Relaxed structures from a DFT study of interstitial H at the perfect basal screw dislocation in AlN (P63mc)

They can include metastable forms and reference structures, such as a clean host or a free molecule. Learned potentials proposed many of the starting structures, and made any amorphous part.

The defect in the dipole's cell (Al288HN288, charge +1), relaxed in r2SCAN:
577
Lattice="16.2484 -14.9327 1.5532 16.1962 14.9327 -1.5536 0 0 12.4276" pbc="T T T"
N 22.733 7.192 -0.672
Al 10.133 7.764 -0.595
Al 20.931 7.779 -0.481
N 20.94 9.67 -0.46
Al 11.935 10.243 -0.451
N 20.95 4.705 -0.36
Al 11.944 5.285 -0.38
N 11.93 7.181 -0.435
N 17.333 7.177 -0.363
Al 15.536 7.767 -0.357
N 15.539 9.662 -0.362
Al 17.332 10.254 -0.358
N 15.544 4.688 -0.271
Al 17.333 5.283 -0.281
N 17.328 12.149 -0.292
Al 15.535 12.737 -0.269
N 11.927 2.194 -0.154
Al 20.902 2.809 -0.176
N 17.32 2.193 -0.097
Al 15.529 2.79 -0.117
N 15.554 -0.297 0.132
Al 17.338 0.293 0.115
N 20.948 -0.307 0.218
Al 11.955 0.293 0.166
N 3.776 2.202 0.179
N 25.522 2.186 0.203
Al 29.074 2.79 0.154
N 17.345 -2.786 0.301
Al 15.553 -2.195 0.274
Al 22.718 0.288 0.305
N 11.962 -2.791 0.36
Al 20.949 -2.211 0.402
N 10.197 -0.303 0.355
Al 10.175 -2.186 0.503
Al 7.443 2.793 0.517
N 10.165 -5.256 0.615
Al 22.757 -4.677 0.634
N 22.748 -2.769 0.61
Al 23.934 2.976 0.565
N 7.441 4.689 0.582
Al 25.515 5.343 0.575
N 26.385 -5.267 0.935
Al 6.537 -4.664 0.926
N 23.71 4.738 0.917
N 9.215 7.176 0.943
Al 23.649 7.776 0.865
N 6.524 -2.77 0.957
Al 26.394 -2.196 1.049
Al 9.226 5.275 0.956
N 20.03 7.181 1.092
Al 12.839 7.766 1.125
N 12.842 9.66 1.109
Al 20.029 10.256 1.113
N 28.18 -2.793 1.192
Al 4.733 -2.195 1.168
N 26.396 -0.298 1.188
N 9.178 2.192 1.241
N 12.85 4.69 1.2
Al 20.025 5.292 1.192
N 14.635 7.177 1.197
Al 18.231 7.771 1.181
N 18.236 9.664 1.187
Al 14.636 10.248 1.192
Al 6.481 0.329 1.3
N 18.241 4.687 1.281
Al 14.64 5.281 1.265
N 14.633 12.144 1.268
Al 18.229 12.74 1.269
N 4.72 -0.3 1.369
N 31.779 -0.298 1.425
Al 28.175 0.283 1.381
N 20.006 2.185 1.423
Al 12.838 2.795 1.385
Al 18.21 2.787 1.434
Al 1.122 0.299 1.453
N 14.625 2.196 1.451
N 14.658 -12.741 1.655
Al 18.245 -12.135 1.69
N 12.869 -0.299 1.735
N 18.242 -0.303 1.696
Al 14.647 0.295 1.666
Al 20.026 0.28 1.73
N 28.157 2.187 1.695
N 18.257 -10.237 1.835
Al 14.672 -9.652 1.841
N 14.655 -2.788 1.843
Al 18.244 -2.204 1.849
Al 4.684 2.809 1.775
N 12.877 -10.247 1.896
Al 20.049 -9.64 1.926
N 14.658 -7.757 1.911
Al 18.251 -7.167 1.931
N 18.251 -5.273 1.926
Al 14.658 -4.682 1.918
N 20.034 -2.802 1.945
Al 12.864 -2.193 1.887
Al 9.221 0.28 1.901
N 6.437 2.18 1.936
Al 26.4 2.8 1.867
N 20.048 -7.746 2.019
Al 12.868 -7.161 1.979
N 12.864 -5.272 1.997
Al 20.046 -4.696 2
N 23.674 -0.269 2.027
N 9.237 -2.773 2.101
H 22.838 1.962 2.15
N 26.387 4.684 2.082
Al 6.506 5.272 2.125
N 9.258 -7.725 2.153
Al 23.669 -7.169 2.24
N 23.674 -5.263 2.212
Al 9.251 -4.67 2.189
Al 23.668 -2.193 2.177
N 22.734 7.15 2.438
N 7.455 -5.262 2.455
Al 25.469 -4.68 2.471
Al 7.455 -2.182 2.499
Al 22.734 5.252 2.534
Al 10.134 7.763 2.511
N 25.451 -2.772 2.558
N 10.158 4.688 2.557
Al 20.939 7.767 2.626
N 20.944 9.661 2.646
N 3.825 -2.784 2.723
N 7.5 -0.29 2.708
N 20.939 4.68 2.748
Al 11.944 5.284 2.726
N 11.931 7.181 2.671
N 17.332 7.177 2.742
Al 15.535 7.767 2.749
N 15.539 9.661 2.744
Al 11.935 10.242 2.655
Al 17.332 10.253 2.749
Al 29.09 -2.202 2.773
Al 25.421 0.276 2.753
Al 10.152 2.801 2.782
N 15.541 4.688 2.835
Al 17.33 5.282 2.824
N 17.328 12.148 2.814
Al 15.535 12.736 2.837
N 29.089 -0.305 2.917
N 2.027 -0.296 2.98
Al 3.809 0.312 2.97
Al 30.875 0.29 2.995
N 11.927 2.194 2.952
N 17.311 2.193 3.011
Al 15.522 2.79 2.989
Al 20.79 2.801 2.988
N 22.476 2.028 3.095
N 17.346 -12.736 3.219
Al 15.561 -12.144 3.227
N 15.549 -0.299 3.239
Al 17.332 0.291 3.224
N 20.89 -0.364 3.345
Al 11.955 0.293 3.272
N 3.776 2.202 3.286
Al 29.073 2.788 3.263
N 15.565 -10.247 3.379
Al 17.357 -9.65 3.396
N 17.344 -2.79 3.409
Al 15.551 -2.196 3.382
N 25.365 2.188 3.371
N 20.957 -10.225 3.48
Al 11.987 -9.647 3.482
N 11.957 -7.754 3.539
N 17.351 -7.756 3.476
Al 15.558 -7.167 3.466
N 15.555 -5.273 3.472
Al 17.349 -4.686 3.471
N 11.96 -2.793 3.467
Al 20.919 -2.246 3.515
N 10.196 -0.304 3.462
Al 22.663 0.161 3.534
Al 20.958 -7.168 3.591
N 20.96 -5.267 3.576
Al 11.962 -4.682 3.558
Al 10.175 -2.188 3.61
Al 7.444 2.793 3.624
Al 10.169 -7.152 3.704
N 10.164 -5.263 3.728
Al 22.754 -4.679 3.742
N 22.736 -2.769 3.723
N 7.441 4.689 3.689
Al 25.45 5.269 3.693
N 22.753 -7.759 3.767
N 26.385 -5.269 4.038
Al 6.537 -4.666 4.034
N 9.216 7.176 4.049
Al 23.645 7.763 3.969
N 6.524 -2.771 4.064
N 23.664 4.653 4.071
Al 9.226 5.275 4.063
Al 26.393 -2.198 4.155
N 20.028 7.18 4.197
Al 12.84 7.765 4.231
N 12.843 9.659 4.215
Al 20.03 10.253 4.218
N 28.18 -2.795 4.298
Al 4.733 -2.195 4.275
N 26.404 -0.305 4.294
N 9.178 2.192 4.347
Al 23.684 2.76 4.263
N 12.849 4.69 4.307
Al 20.019 5.295 4.305
N 14.635 7.177 4.304
Al 18.229 7.77 4.286
N 18.235 9.663 4.293
Al 14.637 10.248 4.298
Al 6.481 0.329 4.407
N 18.231 4.691 4.388
Al 14.639 5.281 4.372
N 14.635 12.143 4.374
Al 18.23 12.738 4.375
N 4.721 -0.3 4.475
N 31.781 -0.299 4.53
Al 28.176 0.28 4.484
Al 12.835 2.795 4.492
Al 1.123 0.299 4.559
N 14.622 2.196 4.56
N 19.939 2.179 4.556
Al 18.176 2.792 4.559
N 14.657 -12.742 4.762
Al 18.245 -12.136 4.797
N 12.867 -0.3 4.842
N 18.219 -0.31 4.811
Al 14.644 0.294 4.774
Al 19.993 0.282 4.841
N 28.148 2.184 4.793
N 18.258 -10.237 4.942
Al 14.671 -9.653 4.949
Al 4.684 2.809 4.882
Al 26.384 2.793 4.946
N 12.878 -10.251 5.007
Al 20.049 -9.641 5.034
N 14.657 -7.759 5.018
Al 18.25 -7.168 5.039
N 18.248 -5.274 5.034
Al 14.656 -4.683 5.025
N 14.654 -2.789 4.95
Al 12.863 -2.194 4.994
Al 18.236 -2.208 4.962
Al 9.221 0.28 5.007
N 6.438 2.18 5.043
N 20.047 -7.747 5.127
Al 12.866 -7.165 5.087
N 12.863 -5.275 5.104
Al 20.043 -4.697 5.118
N 20.027 -2.804 5.074
N 23.709 -0.328 5.129
N 9.236 -2.775 5.208
N 26.382 4.676 5.193
Al 6.507 5.272 5.232
N 9.241 -7.767 5.262
Al 23.67 -7.171 5.346
N 23.675 -5.264 5.318
Al 9.248 -4.671 5.297
Al 23.675 -2.224 5.303
N 22.73 7.163 5.549
N 7.455 -5.271 5.559
Al 25.473 -4.688 5.579
Al 7.455 -2.182 5.606
Al 22.723 5.268 5.638
Al 10.135 7.761 5.619
N 25.462 -2.786 5.668
N 10.158 4.687 5.664
Al 20.935 7.768 5.734
N 3.825 -2.786 5.828
N 7.5 -0.29 5.815
Al 11.945 5.284 5.833
N 11.932 7.18 5.779
N 17.332 7.179 5.85
N 20.941 9.663 5.754
Al 11.938 10.239 5.762
Al 29.092 -2.203 5.878
Al 25.443 0.256 5.859
N 22.638 2.154 5.892
Al 10.152 2.801 5.889
N 15.538 4.689 5.943
N 20.932 4.691 5.852
Al 17.327 5.286 5.934
Al 15.535 7.767 5.856
N 15.539 9.661 5.851
Al 17.332 10.253 5.855
N 17.329 12.148 5.921
Al 15.537 12.736 5.943
N 29.095 -0.305 6.02
Al 20.885 2.791 6.038
N 2.029 -0.297 6.086
Al 3.81 0.311 6.077
Al 30.878 0.291 6.099
N 11.926 2.194 6.06
N 17.295 2.192 6.13
Al 15.513 2.792 6.102
N 17.346 -12.736 6.326
Al 15.561 -12.144 6.332
N 15.543 -0.3 6.349
Al 17.322 0.293 6.336
N 20.933 -0.316 6.434
Al 11.954 0.293 6.38
N 3.777 2.201 6.392
Al 29.07 2.79 6.361
N 15.566 -10.247 6.486
Al 17.358 -9.649 6.504
N 17.34 -2.79 6.522
Al 15.548 -2.197 6.491
Al 22.694 0.305 6.541
N 25.388 2.186 6.472
N 20.958 -10.226 6.587
Al 11.975 -9.649 6.585
N 11.954 -7.756 6.644
N 17.351 -7.755 6.584
Al 15.558 -7.166 6.573
N 15.555 -5.273 6.58
Al 17.348 -4.685 6.58
N 11.959 -2.796 6.574
Al 20.944 -2.216 6.62
N 10.196 -0.304 6.568
Al 20.958 -7.172 6.7
N 20.961 -5.274 6.685
Al 11.959 -4.686 6.664
Al 10.174 -2.188 6.717
Al 7.443 2.793 6.732
Al 10.16 -7.165 6.801
N 10.161 -5.271 6.831
N 22.738 -2.788 6.835
N 7.441 4.689 6.797
Al 25.454 5.28 6.794
N 22.754 -7.76 6.875
Al 22.754 -4.688 6.853
N 26.388 -5.273 7.148
Al 6.536 -4.67 7.139
Al 23.646 7.77 7.074
N 6.524 -2.773 7.17
N 23.669 4.681 7.18
Al 9.227 5.274 7.171
N 9.217 7.174 7.158
Al 26.402 -2.206 7.261
Al 23.666 2.789 7.253
N 20.027 7.18 7.306
Al 12.84 7.764 7.339
N 12.844 9.658 7.323
Al 20.028 10.255 7.325
N 28.188 -2.799 7.405
Al 4.733 -2.197 7.382
N 26.423 -0.312 7.395
N 12.849 4.69 7.415
Al 20.02 5.289 7.404
N 14.636 7.177 7.412
Al 18.23 7.77 7.395
N 18.235 9.664 7.401
Al 14.638 10.247 7.405
Al 6.481 0.329 7.514
N 9.178 2.192 7.455
N 18.233 4.691 7.494
Al 14.639 5.282 7.481
N 14.639 12.143 7.481
Al 18.229 12.739 7.483
N 4.721 -0.301 7.582
N 31.784 -0.299 7.635
Al 28.19 0.281 7.588
N 19.982 2.191 7.629
Al 12.834 2.795 7.601
Al 1.125 0.299 7.664
N 14.62 2.196 7.672
Al 18.203 2.792 7.651
N 14.655 -12.741 7.865
Al 18.247 -12.136 7.903
N 18.238 -0.302 7.912
Al 14.643 0.295 7.884
Al 20.016 0.298 7.936
N 28.157 2.186 7.896
N 18.259 -10.238 8.049
N 12.866 -0.3 7.95
Al 4.684 2.808 7.989
Al 26.394 2.802 8.029
N 12.876 -10.249 8.109
Al 14.669 -9.652 8.053
Al 20.049 -9.642 8.141
N 14.656 -7.757 8.125
Al 18.253 -7.165 8.146
N 18.253 -5.27 8.141
Al 14.656 -4.682 8.132
N 14.653 -2.789 8.059
Al 12.862 -2.195 8.101
Al 18.244 -2.202 8.065
Al 9.221 0.28 8.114
N 20.048 -7.749 8.235
Al 12.864 -7.164 8.191
N 12.862 -5.274 8.21
Al 20.048 -4.687 8.22
N 20.037 -2.79 8.173
N 23.725 -0.306 8.201
N 6.437 2.179 8.15
N 9.237 -2.774 8.314
N 26.387 4.683 8.295
Al 6.506 5.272 8.34
N 9.242 -7.759 8.37
N 23.678 -5.268 8.427
Al 9.248 -4.671 8.4
Al 23.678 -2.206 8.392
Al 23.671 -7.173 8.455
N 7.455 -5.265 8.666
Al 25.474 -4.687 8.685
Al 7.455 -2.183 8.712
Al 22.725 5.284 8.732
N 22.731 7.174 8.657
Al 10.135 7.762 8.726
N 25.464 -2.783 8.772
N 10.158 4.687 8.771
Al 20.933 7.772 8.84
N 3.824 -2.784 8.935
N 7.501 -0.29 8.921
Al 25.457 0.256 8.946
N 22.643 2.151 8.932
Al 11.945 5.284 8.941
N 11.932 7.181 8.886
N 20.941 9.666 8.861
Al 11.939 10.24 8.869
Al 29.097 -2.204 8.984
Al 10.152 2.801 8.998
N 20.939 4.7 8.96
Al 17.331 5.284 9.04
N 17.332 7.178 8.958
Al 15.536 7.767 8.964
N 15.538 9.661 8.959
Al 17.332 10.254 8.963
N 17.328 12.149 9.029
N 29.104 -0.306 9.125
Al 20.894 2.801 9.127
N 15.542 4.688 9.05
Al 15.536 12.736 9.052
N 2.027 -0.296 9.194
Al 3.809 0.311 9.184
Al 30.885 0.291 9.205
N 11.926 2.194 9.168
N 17.316 2.195 9.23
Al 15.526 2.79 9.206
N 17.348 -12.736 9.431
Al 15.564 -12.143 9.435
Al 17.335 0.296 9.439
N 15.552 -0.297 9.454
N 20.943 -0.307 9.536
Al 11.954 0.293 9.487
N 3.776 2.201 9.499
Al 29.086 2.794 9.459
N 15.567 -10.245 9.59
Al 17.359 -9.648 9.609
N 17.345 -2.785 9.626
Al 15.552 -2.195 9.596
Al 22.705 0.3 9.613
N 25.424 2.191 9.567
N 20.958 -10.226 9.694
Al 11.98 -9.644 9.688
N 17.352 -7.753 9.69
Al 15.559 -7.165 9.678
N 15.557 -5.271 9.686
Al 17.351 -4.681 9.686
N 11.96 -2.793 9.682
Al 20.949 -2.209 9.723
N 10.196 -0.303 9.675
N 11.956 -7.751 9.751
Al 20.959 -7.168 9.805
N 20.964 -5.268 9.789
Al 11.96 -4.682 9.77
Al 10.175 -2.186 9.823
Al 7.443 2.793 9.839
Al 10.164 -7.156 9.903
N 10.163 -5.264 9.937
N 22.746 -2.775 9.934
N 7.441 4.689 9.904
Al 25.47 5.3 9.891
N 22.754 -7.76 9.982
Al 22.757 -4.68 9.955
Al 6.536 -4.664 10.244
Al 23.725 2.811 10.208
Al 23.65 7.787 10.176
N 26.389 -5.27 10.255
N 6.523 -2.77 10.276
N 23.68 4.686 10.274
Al 9.226 5.275 10.278
N 9.216 7.176 10.264
Al 26.406 -2.205 10.362
N 20.028 7.182 10.414
Al 12.84 7.765 10.447
N 12.842 9.659 10.432
Al 20.028 10.257 10.431
N 28.19 -2.798 10.511
Al 4.733 -2.195 10.488
N 26.434 -0.31 10.489
N 12.85 4.69 10.522
Al 20.022 5.292 10.511
N 14.636 7.177 10.519
Al 18.23 7.771 10.501
N 18.235 9.664 10.508
Al 14.637 10.248 10.513
Al 6.481 0.329 10.621
N 9.177 2.192 10.562
N 18.238 4.691 10.602
Al 14.641 5.281 10.587
N 14.634 12.145 10.59
Al 18.229 12.74 10.59
N 4.72 -0.3 10.689
N 31.78 -0.298 10.746
Al 28.201 0.282 10.689
N 20.009 2.198 10.736
Al 12.838 2.795 10.707
Al 1.123 0.3 10.773
N 14.626 2.196 10.776
Al 18.218 2.792 10.755
N 14.666 -12.741 10.969
Al 18.245 -12.136 11.01
N 18.248 -0.299 11.017
Al 14.647 0.296 10.989
Al 20.028 0.301 11.042
N 28.187 2.186 10.994
N 12.87 -0.299 11.056
Al 4.683 2.809 11.096
Al 26.447 2.816 11.104
N 12.881 -10.245 11.212
N 18.258 -10.237 11.155
Al 14.674 -9.65 11.159
Al 20.049 -9.641 11.247
N 14.658 -7.756 11.23
N 18.255 -5.269 11.247
Al 14.658 -4.68 11.238
N 14.655 -2.787 11.164
Al 12.864 -2.193 11.207
Al 18.248 -2.199 11.17
Al 9.221 0.279 11.222
N 20.048 -7.747 11.34
Al 12.868 -7.159 11.296
Al 18.253 -7.164 11.252
N 12.864 -5.271 11.316
Al 20.05 -4.686 11.325
N 20.042 -2.787 11.275
N 23.734 -0.295 11.307
N 6.436 2.18 11.257
N 9.238 -2.769 11.42
N 26.397 4.697 11.392
Al 6.506 5.272 11.446
N 9.246 -7.746 11.475
N 23.679 -5.263 11.533
Al 9.251 -4.664 11.506
Al 23.682 -2.201 11.494
Al 23.671 -7.169 11.561
N 7.457 -5.255 11.773
Al 25.474 -4.682 11.792
Al 7.454 -2.181 11.819
Al 22.719 5.319 11.818
N 25.466 -2.776 11.876
N 10.158 4.687 11.878
N 3.824 -2.782 12.042
N 7.5 -0.289 12.029
Al 25.476 0.252 12.033
Al 29.091 -2.202 12.094
N 22.65 2.146 12.106
Al 10.152 2.801 12.104
N 29.091 -0.303 12.241
N 2.027 -0.295 12.302
Al 3.809 0.312 12.291
Al 30.877 0.291 12.317
N 17.346 -12.735 12.54
Al 15.561 -12.143 12.546
N 15.566 -10.246 12.698
Al 17.358 -9.649 12.716
N 20.958 -10.225 12.801
Al 11.993 -9.637 12.793
N 17.351 -7.754 12.795
Al 15.559 -7.165 12.786
N 15.557 -5.271 12.792
Al 17.35 -4.682 12.791
N 11.96 -7.747 12.857
Al 20.96 -7.168 12.91
N 20.965 -5.269 12.893
Al 11.964 -4.679 12.877
Al 10.172 -7.142 13.007
N 22.754 -7.759 13.088
